Relaxed surfaces of SnCd14Te16 (I-42m)

Miller indices refer to the conventional cell with roughly a = 12.9 Å, c = 12.9 Å. A slab's termination, or an adsorbate's site, needn't be the most stable one. Unless it was free, the lattice is the bulk crystal's, which may come from another functional.

A (101) slab (28 Cd, 2 Sn and 32 Te atoms), relaxed in r2SCAN+rVV10 with the first 31 atoms held:
62
Lattice="11.231 0 0 3.5989 10.6387 0 0 0 30.9069" pbc="T T F"
Te 6.781 2.827 12.027
Te 2.78 8.176 12.025
Cd 9.379 10.434 11.985
Cd 9.697 2.597 12.101
Sn 7.632 5.475 12.101
Cd 5.567 8.354 12.101
Te 3.03 0.298 12.177
Cd 2.375 5.41 12.217
Te 10.414 5.433 12.175
Te 6.781 6.902 14.334
Te 3.459 4.18 14.388
Cd 13.248 9.504 14.382
Te 10.678 1.479 14.466
Te 10.442 9.647 14.456
Cd 2.304 1.653 14.595
Cd 9.697 6.957 14.569
Te 6.678 3.092 16.312
Cd 9.396 3.034 16.413
Te 3.03 8.074 16.579
Cd 5.762 0.483 16.662
Cd 2.304 5.304 16.662
Te 10.678 5.504 16.745
Cd 5.78 8.497 16.911
Te 2.998 0.452 17.012
Cd 5.762 4.134 18.729
Cd 13.199 9.469 18.755
Te 2.998 3.849 18.936
Te 6.843 6.784 18.858
Cd 9.649 6.922 18.942
Te 10.412 9.626 18.868
Te 10.587 1.575 18.99
Te 6.62 2.758 7.207
Te 3.014 0.288 7.335
Te 13.964 8.108 7.296
Te 10.032 5.77 7.49
Cd 5.267 8.695 8.042
Cd 9.209 3.291 8.119
Cd 12.629 5.799 8.145
Cd 5.675 0.384 8.227
Cd 5.641 3.95 9.503
Cd 12.945 9.367 9.606
Cd 2.047 1.371 9.728
Te 10.445 1.351 9.723
Te 2.832 4.084 9.8
Te 6.545 6.72 9.844
Te 10.179 8.987 9.801
Sn 0.824 0.238 20.987
Te 7.006 3.048 21.067
Cd 2.442 5.433 21.11
Cd 6.535 0.327 21.238
Te 3.091 8.318 21.215
Cd 9.815 3.159 21.268
Te 10.782 5.795 21.278
Cd 5.929 7.741 21.371
Te 7.176 10.584 21.96
Cd 5.717 4.487 22.988
Cd 9.298 7.397 22.975
Cd 2.31 2.169 23.217
Te 10.843 1.425 23.269
Te 3.096 4.685 23.779
Te 9.717 10.012 23.759
Te 6.754 6.854 23.895

A (110) slab (28 Cd, 2 Sn and 32 Te atoms), relaxed in r2SCAN+rVV10 with the first 31 atoms held:
62
Lattice="11.231 0 0 -4.0332 10.4818 0 0 0 30.9444" pbc="T T F"
Cd 5.664 3.823 11.991
Cd 1.534 6.659 11.991
Te 6.645 1.214 12.184
Te 2.747 4.001 12.155
Te -1.253 6.638 12.184
Cd 9.502 1.187 12.398
Cd -2.304 9.294 12.398
Te 6.163 8.974 12.544
Cd 5.363 0.286 14.496
Te 2.644 0.403 14.496
Te -0.574 2.613 14.496
Cd -1.659 5.108 14.496
Sn 3.599 5.241 14.496
Te 6.38 5.156 14.496
Te 2.52 7.806 14.496
Te 6.163 8.974 16.448
Cd 9.502 1.187 16.594
Cd -2.304 9.294 16.594
Te 6.645 1.214 16.809
Te 2.747 4.001 16.837
Te -1.253 6.638 16.809
Cd 5.664 3.823 17.001
Cd 1.534 6.659 17.001
Cd 5.346 7.785 18.755
Te 2.809 0.006 18.964
Te -1.003 2.624 18.964
Cd 5.615 0 19.125
Cd -2.017 5.241 19.125
Te 6.408 5.247 19.287
Te 2.596 7.865 19.287
Cd 1.747 2.544 19.496
Te 2.662 3.876 7.219
Te 6.451 1.217 7.292
Te -1.181 6.458 7.292
Te 6.253 9.105 7.394
Cd 5.289 3.588 8.082
Cd 1.449 6.224 8.082
Cd 9.069 0.987 8.172
Cd -2.336 8.818 8.172
Cd 1.681 2.447 9.357
Cd 5.687 0.088 9.745
Cd -1.96 5.339 9.745
Te 6.448 5.378 9.821
Te 2.704 7.949 9.821
Te 2.859 0.028 10.032
Te -1 2.678 10.032
Cd 5.603 8.16 9.966
Cd 9.355 1.258 21.257
Cd -2.185 9.183 21.257
Te 6.509 1.366 21.448
Te -1.062 6.565 21.448
Te 6.217 9.053 21.533
Te 2.648 3.856 21.714
Cd 5.475 4.037 21.744
Cd 1.802 6.559 21.744
Cd 8.765 4.8 23.166
Cd 1.332 9.904 23.166
Te 2.75 0.529 23.3
Te -0.493 2.756 23.3
Sn 7.161 10.428 23.999
Te 6.289 5.276 24.058
Te 2.665 7.764 24.058

A (111) slab (42 Cd, 3 Sn and 48 Te atoms), relaxed in r2SCAN+rVV10 with the first 31 atoms held:
93
Lattice="18.2512 0 0 8.8584 15.9573 0 0 0 23.9803" pbc="T T F"
Cd 13.703 8.066 10.932
Cd 18.518 7.994 11.023
Cd 15.977 12.311 11.023
Cd 25.076 12.326 11.002
Cd 22.948 15.942 11.002
Cd 9.403 0.593 11.122
Cd 5.083 7.933 11.122
Cd 16.304 4.225 11.177
Cd 11.607 12.204 11.177
Cd 11.934 4.118 11.331
Cd 9.393 8.436 11.331
Cd 4.964 0.488 11.352
Cd 2.835 4.103 11.352
Cd 0.524 0.308 11.531
Te 16.294 1.531 11.979
Te 7.228 1.989 11.972
Te 5.248 5.354 11.972
Te 16.283 9.584 12.041
Te 22.664 13.34 11.96
Te 9.247 13.503 11.979
Te 11.885 1.437 12.114
Te 18.664 5.427 12.118
Te 9.533 5.611 12.084
Te 7.024 9.694 12.114
Te 13.804 13.684 12.118
Te 14.107 5.621 12.24
Te 20.754 9.5 12.163
Te 11.761 9.606 12.24
Te 18.379 13.535 12.163
Te 2.699 1.589 12.546
Sn 18.518 10.9 13.048
Te 7.168 4.22 6.239
Cd 5.176 3.047 7.685
Cd 9.216 3.254 7.935
Cd 7.318 6.478 7.935
Te 13.52 7.958 8.117
Te 18.402 8.089 8.063
Te 16.005 12.163 8.063
Te 25.168 12.484 8.098
Te 23.13 15.946 8.098
Te 9.514 0.381 8.203
Cd 15.961 6.775 8.22
Te 4.951 8.133 8.203
Cd 13.67 10.667 8.22
Cd 18.443 10.856 8.239
Cd 13.476 2.557 8.291
Te 16.082 4.038 8.264
Cd 20.831 6.803 8.275
Cd 8.776 10.541 8.291
Te 11.336 12.101 8.264
Cd 16.058 14.911 8.275
Te 4.85 0.353 8.401
Cd 18.5 2.656 8.366
Te 2.662 4.069 8.401
Te 11.617 4.51 8.416
Te 9.582 7.968 8.416
Cd 22.94 10.949 8.423
Cd 20.708 14.743 8.423
Cd 11.301 14.886 8.366
Te 27.09 15.946 8.527
Te 20.581 12.114 9.25
Sn 7.536 4.436 10.496
Cd 22.752 13.392 14.748
Cd 15.974 1.716 14.799
Cd 9.253 13.133 14.799
Cd 18.956 6.104 14.875
Cd 14.537 13.61 14.875
Cd 11.624 1.486 15.055
Cd 9.603 5.653 15.131
Cd 6.941 9.442 15.055
Cd 7.195 1.902 15.212
Cd 5.155 5.368 15.212
Cd 14.035 5.383 15.213
Cd 11.519 9.658 15.213
Cd 21.09 9.567 15.275
Cd 18.601 13.796 15.275
Te 4.594 2.704 15.467
Te 18.487 10.882 15.757
Te 25.455 14.983 15.833
Te 18.181 3.321 15.877
Te 11.728 14.284 15.877
Sn 0.719 0.423 16.026
Te 9.548 3.023 16.042
Te 7.277 6.881 16.042
Te 11.924 7.018 15.986
Te 13.852 2.776 16.126
Te 21.192 6.934 16.087
Te 9.15 10.763 16.126
Te 23.2 11.065 16.146
Te 20.935 14.913 16.146
Te 16.349 15.163 16.087
Te 16.656 5.695 16.386
Te 13.064 11.798 16.386

A (110) slab (56 Cd, 4 Sn and 64 Te atoms), relaxed in r2SCAN+rVV10 with the first 78 atoms held:
124
Lattice="11.231 0 0 -3.1646 20.9636 0 0 0 32.8965" pbc="T T F"
Cd 9.379 2.697 11.449
Cd 2.181 13.179 11.449
Te 3.03 7.858 11.658
Te 6.843 10.476 11.658
Te 7.063 18.339 11.658
Te -0.355 20.958 11.658
Cd 5.615 0 11.819
Cd 2.017 5.241 11.819
Cd -1.582 10.482 11.819
Cd 6.05 15.723 11.819
Te 6.629 2.617 11.981
Te -0.789 5.235 11.981
Te -0.569 13.098 11.981
Te 3.244 15.717 11.981
Cd 5.78 7.938 12.19
Cd -1.418 18.42 12.19
Cd 2.065 1.418 13.943
Cd 1.968 9.064 13.943
Cd 6.098 11.9 13.943
Cd 6.001 19.546 13.943
Te 10.379 1.24 14.107
Te 3.046 4.027 14.136
Te -0.819 9.085 14.136
Te 3.182 11.722 14.107
Te 7.079 14.509 14.136
Te 3.214 19.567 14.136
Cd 5.903 4.053 14.351
Cd 9.361 6.428 14.351
Cd -1.295 14.535 14.351
Cd 2.164 16.91 14.351
Te 6.597 6.748 14.496
Te -0.601 17.23 14.496
Sn 0 0 16.448
Te 2.782 0.085 16.448
Cd 5.973 0.133 16.448
Te 7.058 2.628 16.448
Te 10.277 4.838 16.448
Cd 1.764 4.955 16.448
Te 2.955 7.916 16.448
Sn 4.033 10.482 16.448
Cd -1.224 10.615 16.448
Te 6.815 10.567 16.448
Te -0.14 13.11 16.448
Te 3.079 15.32 16.448
Cd 5.797 15.436 16.448
Te 6.988 18.398 16.448
Te 6.597 6.748 18.4
Te -0.601 17.23 18.4
Cd 5.903 4.053 18.546
Cd 9.361 6.428 18.546
Cd -1.295 14.535 18.546
Cd 2.164 16.91 18.546
Te 10.379 1.24 18.79
Te 3.046 4.027 18.761
Te -0.819 9.085 18.761
Te 3.182 11.722 18.79
Te 7.079 14.509 18.761
Te 3.214 19.567 18.761
Cd 2.065 1.418 18.953
Cd 1.968 9.064 18.953
Cd 6.098 11.9 18.953
Cd 6.001 19.546 18.953
Cd 5.78 7.938 20.707
Cd -1.418 18.42 20.707
Te 6.629 2.617 20.916
Te -0.789 5.235 20.916
Te -0.569 13.098 20.916
Te 3.244 15.717 20.916
Cd 5.615 0 21.077
Cd 2.017 5.241 21.077
Cd -1.582 10.482 21.077
Cd 6.05 15.723 21.077
Te 3.03 7.858 21.239
Te 6.843 10.476 21.239
Te 7.063 18.339 21.239
Te -0.355 20.958 21.239
Cd 9.379 2.697 21.448
Cd 2.181 13.179 21.448
Te 4.956 9.034 6.585
Te 6.614 11.209 6.836
Sn -0.149 15.82 6.841
Te 2.773 16.147 7.058
Te -0.295 13.013 7.605
Cd 9.129 10.826 7.961
Cd 3.985 14.164 8.407
Te 10.206 1.449 9.138
Cd 4.182 8.822 9.219
Te 2.763 4.173 9.293
Te 6.796 14.713 9.306
Te 3.121 19.857 9.341
Te 3.126 11.673 9.357
Te -0.493 9.2 9.51
Cd 5.99 12.035 9.516
Te 6.549 6.722 9.603
Te -0.623 17.138 9.575
Cd -1.513 14.45 9.709
Cd 2.24 17.198 9.721
Cd 1.587 1.789 9.958
Cd 5.757 20.089 9.955
Cd 5.34 4.325 10.246
Cd 9.202 7.039 10.23
Cd 5.34 4.325 22.651
Cd 9.202 7.039 22.666
Cd 1.587 1.789 22.939
Cd 5.757 20.089 22.942
Cd -1.513 14.45 23.188
Cd 2.24 17.198 23.176
Te 6.549 6.722 23.294
Te -0.623 17.138 23.322
Te -0.493 9.2 23.387
Cd 5.99 12.035 23.38
Te 3.126 11.673 23.54
Te 2.763 4.173 23.604
Te 6.796 14.713 23.591
Te 3.121 19.857 23.556
Cd 4.182 8.822 23.677
Te 10.206 1.449 23.758
Cd 3.985 14.164 24.49
Cd 9.129 10.826 24.935
Te -0.295 13.013 25.291
Te 2.773 16.147 25.839
Te 6.614 11.209 26.06
Sn -0.149 15.82 26.056
Te 4.956 9.034 26.312
